Relaxed surfaces of CsTa2FO5 (I-4m2)

Miller indices refer to the conventional cell with roughly a = 7.4 Å, c = 10.5 Å. A slab's termination, or an adsorbate's site, needn't be the most stable one. Unless it was free, the lattice is the bulk crystal's, which may come from another functional.

A (101) slab (8 Cs, 8 F, 40 O and 16 Ta atoms), relaxed in r2SCAN with the first 28 atoms held:
72
Lattice="7.5315 0 0 0 12.7622 0 0 0 28.5403" pbc="T T F"
O 2.405 2.74 12.072
O 5.127 2.74 12.072
O 1.361 9.121 12.072
O 6.17 9.121 12.072
Ta 3.766 4.113 12.301
Ta 0 10.494 12.301
Ta 1.779 0.933 12.438
Ta 5.752 0.933 12.438
Ta 1.987 7.314 12.438
Ta 5.545 7.314 12.438
O 0 1.487 12.843
O 2.376 5.418 12.773
O 5.155 5.418 12.773
O 3.766 7.868 12.843
O 1.39 11.799 12.773
O 6.142 11.799 12.773
O 2.405 1.133 14.27
O 5.127 1.133 14.27
O 1.361 7.514 14.27
O 6.17 7.514 14.27
F 3.766 3.572 14.367
F 0 9.954 14.367
Cs 0 4.016 14.691
Cs 3.766 10.397 14.691
Ta 3.766 1.768 15.509
Ta 0 8.149 15.509
Cs 3.766 6.095 16.211
Cs 0 12.476 16.211
O 3.773 5.624 7.98
O 7.525 12.006 7.98
F 0.028 1.923 8.787
Cs 3.743 2.354 8.782
F 3.738 8.305 8.787
Cs 0.023 8.735 8.782
Ta 0.001 0.075 9.538
Ta 3.765 6.456 9.538
O 1.634 0.544 10.471
O 5.902 0.55 10.459
O 3.763 4.701 10.512
O 2.132 6.925 10.471
O 5.395 6.931 10.459
O 0.003 11.083 10.512
Cs 7.524 4.236 10.563
Cs 3.773 10.617 10.563
F 3.768 0.319 12.057
F 7.53 6.701 12.057
O 3.984 0.121 16.517
O 2.452 2.529 16.547
O 5.239 2.784 16.519
O 7.313 6.502 16.517
O 1.313 8.91 16.547
O 6.058 9.165 16.519
F 0.023 2.261 18.013
O 1.346 4.719 17.993
F 3.743 8.642 18.013
O 2.42 11.1 17.993
Ta 0.038 6.066 18.344
Ta 3.728 12.447 18.344
Ta 5.496 2.87 18.362
Ta 5.801 9.252 18.362
Ta 1.909 2.922 18.728
Ta 1.856 9.303 18.728
O 5.196 1.057 18.831
O 6.338 4.571 18.764
O 6.101 7.439 18.831
O 4.959 10.952 18.764
O 2.471 0.968 18.866
O 3.805 3.437 18.852
O 1.295 7.349 18.866
O 7.492 9.818 18.852
O 1.324 3.172 20.331
O 2.442 9.553 20.331

A (211) slab (8 Cs, 8 F, 40 O and 16 Ta atoms), relaxed in r2SCAN with the first 27 atoms held:
72
Lattice="7.4094 0 0 3.3354 12.3186 0 0 0 30.0727" pbc="T T F"
O 5.109 4.762 13.03
O 2.292 4.685 13.067
Ta 3.682 1.257 13.315
O 8.547 10.075 13.436
F 5.754 9.969 13.487
O 5.117 2.222 14.248
O 2.301 2.145 14.285
O 7.409 3.772 14.323
Cs 3.582 7.943 14.458
O 7.163 12.114 14.593
Ta 1.874 3.922 14.828
Ta 5.535 4.072 14.756
Ta 7.309 10.203 14.932
O 7.286 8.245 15.087
Cs 0.123 0.115 15.258
O 3.705 4.303 15.429
F 8.818 5.918 15.429
O 6.026 5.812 15.48
O 8.69 10.403 16.231
O 5.874 10.327 16.268
Ta 7.264 6.898 16.517
O 1.384 3.398 16.637
F 6 3.291 16.688
O 8.699 7.863 17.449
O 5.882 7.786 17.486
O 3.582 9.414 17.524
Cs 3.828 1.266 17.659
O 3.362 11.655 7.191
O 3.465 8.83 8.633
Ta 3.407 10.795 8.705
Cs 3.96 1.428 9.079
O 4.915 11.309 9.744
O 9.367 11.282 9.762
F 2.329 3.904 10.275
O 5.167 4.141 10.35
Ta 3.501 7.992 10.358
O 3.445 6.23 10.755
O 7.143 10.348 11.091
O 4.911 8.722 11.241
O 9.41 8.695 11.179
Ta 3.839 4.361 11.527
Cs 7.476 2.593 11.575
Ta 5.333 10.781 11.586
Ta 8.956 10.55 11.701
O 3.74 2.441 11.833
F 5.227 0.192 12.143
O 3.443 10.865 12.065
O 2.39 0.139 12.231
Cs 7.401 6.645 12.511
O 7.438 5.422 17.828
O 7.4 1.546 18.123
Ta 7.578 3.583 18.085
Ta 9.117 9.643 18.102
Ta 5.408 9.554 18.225
O 7.302 10.074 18.529
F 4.927 11.604 18.68
O 9.767 11.2 19.121
Cs 3.591 6.3 19.227
O 5.957 3.616 19.322
O 1.523 3.56 19.414
Ta 7.416 0.413 19.595
F 9.36 8.659 19.798
O 5.113 8.906 19.861
O 5.923 1.213 20.468
O 1.29 1.074 20.776
Ta 5.597 3.039 21.048
Cs 7.22 7.305 21.226
Ta 1.771 3.136 21.261
O 3.698 2.709 21.392
F 5.307 4.912 21.579
O 1.898 4.803 21.81
O 7.264 3.026 21.937

A (211) slab (12 Cs, 12 F, 60 O and 24 Ta atoms), relaxed in r2SCAN with the first 27 atoms held:
108
Lattice="7.4094 0 0 3.3354 12.3186 0 0 0 36.4756" pbc="T T F"
O 8.69 10.403 16.231
O 5.874 10.327 16.268
Ta 7.264 6.898 16.517
O 1.384 3.398 16.637
F 6 3.291 16.688
O 8.699 7.863 17.449
O 5.882 7.786 17.486
O 3.582 9.414 17.524
Cs 3.828 1.266 17.659
O 7.409 5.437 17.794
Ta 5.456 9.563 18.029
Ta 9.117 9.713 17.957
Ta 7.555 3.526 18.134
O 7.532 1.568 18.288
Cs 3.705 5.756 18.46
O 7.286 9.944 18.631
F 4.991 11.559 18.63
O 9.607 11.453 18.681
O 1.527 3.726 19.433
O 6.12 3.649 19.47
Ta 0.101 0.221 19.718
O 4.965 9.039 19.839
F 9.582 8.932 19.89
O 6.128 1.108 20.688
O 1.535 1.185 20.651
O 3.828 2.736 20.725
Cs 7.409 6.907 20.861
O 3.366 11.584 7.196
O 3.511 8.784 8.667
Ta 3.446 10.75 8.723
Cs 4.002 1.198 9.121
O 4.966 11.309 9.729
O 9.411 11.239 9.78
F 2.335 3.803 10.232
O 5.199 3.995 10.292
Ta 3.557 7.946 10.388
O 3.514 6.161 10.745
O 7.201 10.334 11.104
O 9.464 8.649 11.205
O 4.972 8.692 11.24
Ta 3.855 4.247 11.432
Cs 7.507 2.409 11.596
Ta 5.391 10.798 11.577
Ta 9.011 10.517 11.746
O 3.781 2.361 11.881
O 3.497 10.844 12.052
O 2.451 0.124 12.249
F 5.292 0.146 12.208
Cs 7.404 6.603 12.368
O 2.325 4.549 13.028
O 5.053 4.69 12.978
Ta 3.737 1.268 13.448
F 5.775 9.961 13.452
O 8.617 9.998 13.46
O 2.308 2.077 14.338
O 5.143 2.177 14.302
O 7.397 3.778 14.311
O 7.199 12.015 14.518
Ta 5.512 4.133 14.729
Ta 1.882 3.936 14.786
Cs 3.631 7.959 14.818
O 7.29 8.222 15.029
Ta 7.282 10.149 15.017
O 3.709 4.3 15.427
O 6.016 5.852 15.401
F 8.805 5.925 15.36
Cs 0.11 0.266 15.636
O 3.617 11.091 20.949
Ta 5.667 2.892 21.244
Ta 1.928 3.027 21.195
O 3.672 7.229 21.4
Ta 3.702 9.202 21.491
Cs 7.319 11.215 21.712
O 7.521 3.267 21.818
O 2.425 4.779 21.817
F 5.198 4.849 21.782
O 5.085 9.379 22.747
O 9.688 9.37 22.657
Ta 3.587 5.955 22.845
F 2.511 2.21 22.989
O 5.257 2.39 23.111
O 5.116 6.778 23.687
O 2.236 6.794 23.784
O 7.362 8.407 23.937
Cs 3.484 12.276 24.094
O 3.774 4.441 24.171
Ta 3.994 2.634 24.529
Ta 5.496 8.501 24.522
O 3.922 0.529 24.674
Ta 9.168 8.503 24.686
Cs 7.34 5.004 24.987
O 3.667 8.916 24.984
F 8.701 10.485 25.247
O 2.176 2.575 25.455
O 6.087 10.111 25.517
O 5.027 2.827 26.075
F 5.739 7.419 26.137
Ta 6.996 11.646 26.051
O 8.852 7.716 26.235
O 2.121 0.144 26.722
Ta 1.689 2.034 27.139
O 7.217 1.561 27.157
Cs 3.45 6.001 27.462
O 8.166 12.136 27.481
F 1.218 3.864 27.663
Ta 5.328 1.698 27.77
O 3.321 2.107 28.047
O 5.725 2.266 29.351

A (100) slab (6 Cs, 6 F, 30 O and 12 Ta atoms), relaxed in r2SCAN with the first 23 atoms held:
54
Lattice="7.5315 0 0 0 10.3029 0 0 0 27.7055" pbc="T T F"
O 1.39 2.576 11.984
O 6.142 2.576 11.984
O 2.405 5.151 11.956
O 5.127 5.151 11.956
Ta 0 1.243 12.373
Ta 3.766 6.395 12.581
O 1.361 0 12.999
O 6.17 0 12.999
O 2.376 7.727 12.971
O 5.155 7.727 12.971
F 0 2.026 14.36
Cs 3.766 2.576 14.36
Cs 0 5.151 14.36
O 3.766 5.708 14.36
F 0 8.276 14.36
Ta 1.987 9.06 14.36
Ta 5.545 9.06 14.36
O 3.766 9.747 14.36
O 1.361 0 15.721
O 6.17 0 15.721
O 2.376 7.727 15.75
O 5.155 7.727 15.75
Ta 3.766 6.395 16.139
O 3.766 7.112 7.419
O 0 0.39 7.605
Ta 3.766 6.211 8.891
Ta 0 1.486 8.951
O 1.563 2.535 9.21
O 5.968 2.535 9.209
O 2.252 5.172 9.155
O 5.28 5.172 9.155
F 3.766 7.4 10.471
O 0 0.473 10.56
F 3.766 3.212 10.634
Ta 1.772 3.892 10.638
Ta 5.759 3.892 10.638
O 0 4.557 10.643
Cs 3.766 0.192 11.014
Cs 0 7.719 11.059
O 2.421 5.005 16.506
O 5.11 5.006 16.51
Ta 0 0.602 17.028
O 0 4.25 17.334
O 1.379 1.87 17.652
O 6.153 1.871 17.653
F 3.766 2.994 17.665
Ta 1.786 3.746 17.823
Ta 5.746 3.746 17.825
F 3.764 6.993 18
Cs 3.766 10.05 17.973
O 0.001 9.623 18.235
Cs 0.002 6.794 19.408
O 1.871 4.374 19.451
O 5.662 4.373 19.454

A (112) slab (6 Cs, 6 F, 30 O and 12 Ta atoms), relaxed in r2SCAN:
54
Lattice="7.4094 0 0 0 10.6511 0 0 0 28.5138" pbc="T T F"
O 0.57 10.031 7.589
O 6.353 7.448 8.961
Ta 7.369 9.166 8.973
F 5.622 10.052 9.126
O 1.597 8.034 9.279
Cs 3.172 0.638 9.394
O 3.995 6.873 10.361
O 0.428 5.947 10.636
Ta 5.913 6.654 10.64
O 0.457 10.093 10.596
O 3.284 3.703 10.685
Ta 2.083 6.934 10.686
Cs 0.328 2.856 10.891
O 5.498 5.126 11.711
O 6.287 8.026 11.848
O 1.762 8.149 12.009
Ta 3.944 4.013 12.344
F 2.584 5.646 12.308
Ta 0.145 9.416 12.423
O 5.28 2.614 12.659
O 6.278 0.008 12.846
F 1.68 0.032 12.896
O 2.511 2.761 13.039
Ta 5.725 1.519 14.116
O 3.951 0.713 14.257
O 0.246 1.891 14.257
O 3.951 4.692 14.257
Cs 0.246 5.298 14.257
Cs 3.951 8.207 14.257
O 0.246 8.749 14.257
Ta 2.177 1.519 14.398
O 5.391 2.761 15.475
F 6.221 0.032 15.617
O 1.624 0.008 15.667
O 2.622 2.614 15.855
Ta 0.348 9.416 16.09
Ta 3.957 4.013 16.17
F 5.318 5.646 16.206
O 6.14 8.149 16.505
O 1.615 8.026 16.665
O 2.403 5.126 16.802
Cs 0.164 2.856 17.623
O 4.617 3.703 17.829
Ta 5.819 6.934 17.828
O 0.064 5.947 17.878
Ta 1.989 6.654 17.874
O 0.036 10.093 17.918
O 3.907 6.873 18.152
Cs 4.73 0.638 19.12
O 6.304 8.034 19.234
F 2.279 10.052 19.388
Ta 0.533 9.166 19.54
O 1.549 7.448 19.552
O 7.332 10.031 20.925

A (112) slab (10 Cs, 10 F, 50 O and 20 Ta atoms), relaxed in r2SCAN:
90
Lattice="7.4094 0 0 0 10.6511 0 0 0 35.9191" pbc="T T F"
O 0.48 10.048 7.606
Cs 3.068 0.603 9.004
O 6.295 7.443 8.967
Ta 7.291 9.169 8.994
F 5.538 10.034 9.141
O 1.542 8.049 9.27
O 3.944 6.867 10.351
O 3.526 3.294 10.557
O 0.384 5.95 10.624
Ta 5.87 6.638 10.643
O 0.385 10.077 10.612
Ta 2.036 6.952 10.672
Cs 0.268 2.758 10.923
O 5.433 5.069 11.636
O 6.243 7.996 11.87
O 1.738 8.111 12.037
F 2.561 5.41 12.089
Ta 3.938 3.842 12.205
Ta 0.097 9.395 12.463
O 5.303 2.583 12.77
F 1.626 0.056 12.865
O 6.239 10.629 12.945
O 2.493 2.739 12.988
Ta 5.728 1.49 14.232
O 4.038 4.638 14.246
O 0.272 8.72 14.24
O 3.92 0.726 14.344
O 0.21 1.931 14.251
Cs 0.324 5.335 14.35
Ta 2.123 1.485 14.393
Cs 4.027 8.151 14.372
O 1.588 0.052 15.628
O 5.366 2.682 15.667
F 6.219 10.639 15.695
O 2.526 2.733 15.76
Ta 3.917 4.041 16.04
Ta 0.392 9.295 16.141
F 5.504 5.393 16.503
O 1.777 8.051 16.517
O 2.659 5.419 16.566
O 6.367 8.029 16.588
Ta 2.198 6.78 17.876
Cs 4.074 0.305 17.96
Cs 0.369 2.78 17.96
O 4.074 3.561 17.96
O 0.369 6.066 17.96
Ta 5.95 6.78 18.043
O 4.074 7.277 17.96
O 0.369 9.989 17.96
O 1.781 8.029 19.332
F 2.644 5.393 19.416
O 5.489 5.419 19.353
O 6.371 8.051 19.402
Ta 0.347 9.295 19.778
Ta 4.23 4.041 19.879
O 5.622 2.733 20.159
F 1.929 10.639 20.224
O 6.56 0.052 20.292
O 2.782 2.682 20.253
Ta 6.025 1.485 21.526
Cs 4.121 8.151 21.547
O 4.228 0.726 21.575
Cs 0.414 5.335 21.569
Ta 2.42 1.49 21.687
O 0.529 1.931 21.668
O 4.109 4.638 21.673
O 0.466 8.72 21.68
O 5.655 2.739 22.931
O 1.909 10.629 22.974
F 6.522 0.056 23.054
O 2.845 2.583 23.149
Ta 0.642 9.395 23.456
Ta 4.209 3.842 23.714
F 5.587 5.41 23.83
O 6.41 8.111 23.882
O 1.905 7.996 24.049
O 2.715 5.069 24.283
Cs 0.47 2.758 24.996
Ta 6.112 6.952 25.248
O 0.355 5.95 25.295
Ta 2.278 6.638 25.276
O 0.353 10.077 25.307
O 4.622 3.294 25.362
O 4.204 6.867 25.568
O 6.606 8.049 26.649
F 2.609 10.034 26.778
Cs 5.08 0.603 26.915
Ta 0.857 9.169 26.925
O 1.853 7.443 26.952
O 0.259 10.048 28.313

A (100) slab (10 Cs, 10 F, 50 O and 20 Ta atoms), relaxed in r2SCAN:
90
Lattice="7.5315 0 0 0 10.3029 0 0 0 36.252" pbc="T T F"
O 1.377 0.619 8.029
O 6.154 0.619 8.029
Ta 0 1.417 8.798
O 1.37 3.09 9.331
O 6.162 3.09 9.331
Cs 3.766 0.215 9.389
O 0 0.63 10.618
Cs 0 7.697 10.815
F 3.766 7.824 10.849
F 3.766 3.111 10.932
Ta 1.728 3.765 10.972
Ta 5.804 3.765 10.972
O 0 4.558 11.221
O 2.484 5.437 11.434
O 5.048 5.437 11.434
O 1.421 2.501 12.311
O 6.11 2.501 12.311
Ta 0 1.038 12.44
Ta 3.766 6.606 12.365
O 1.347 10.158 13.048
O 6.185 10.158 13.048
O 2.264 7.61 13.056
O 5.268 7.61 13.056
O 3.766 5.676 14.201
F 0 1.867 14.431
Cs 0 5.067 14.543
F 0 8.177 14.492
Ta 1.987 8.94 14.454
Ta 5.545 8.94 14.454
O 3.766 9.616 14.454
Cs 3.766 2.386 14.584
O 2.378 7.582 15.797
O 5.153 7.582 15.797
O 1.371 10.184 15.784
O 6.16 10.184 15.784
Ta 3.766 6.215 16.024
Ta 0 1.147 16.375
O 2.41 4.977 16.706
O 5.121 4.977 16.706
O 1.388 2.456 16.762
O 6.143 2.456 16.762
O 0 0.415 18.126
F 3.766 3.007 18.126
Ta 1.788 3.815 18.126
Ta 5.744 3.815 18.126
O 0 4.505 18.126
F 3.766 6.913 18.126
Cs 0 7.645 18.126
Cs 3.766 10.014 18.126
O 1.388 2.456 19.49
O 6.143 2.456 19.49
O 2.41 4.977 19.546
O 5.121 4.977 19.546
Ta 0 1.147 19.877
Ta 3.766 6.215 20.228
O 2.378 7.582 20.455
O 5.153 7.582 20.455
O 1.371 10.184 20.468
O 6.16 10.184 20.468
Cs 3.766 2.386 21.668
Cs 0 5.067 21.709
F 0 1.867 21.821
F 0 8.177 21.76
Ta 1.987 8.94 21.798
Ta 5.545 8.94 21.798
O 3.766 9.616 21.798
O 3.766 5.676 22.051
O 2.264 7.61 23.196
O 5.268 7.61 23.196
O 1.347 10.158 23.204
O 6.185 10.158 23.204
Ta 0 1.038 23.812
O 1.421 2.501 23.941
O 6.11 2.501 23.941
Ta 3.766 6.606 23.887
O 2.484 5.437 24.818
O 5.048 5.437 24.818
O 0 4.558 25.031
F 3.766 3.111 25.32
Ta 1.728 3.765 25.28
Ta 5.804 3.765 25.28
Cs 0 7.697 25.437
F 3.766 7.824 25.403
O 0 0.63 25.634
Cs 3.766 0.215 26.863
O 1.37 3.09 26.921
O 6.162 3.09 26.921
Ta 0 1.417 27.454
O 1.377 0.619 28.223
O 6.154 0.619 28.223
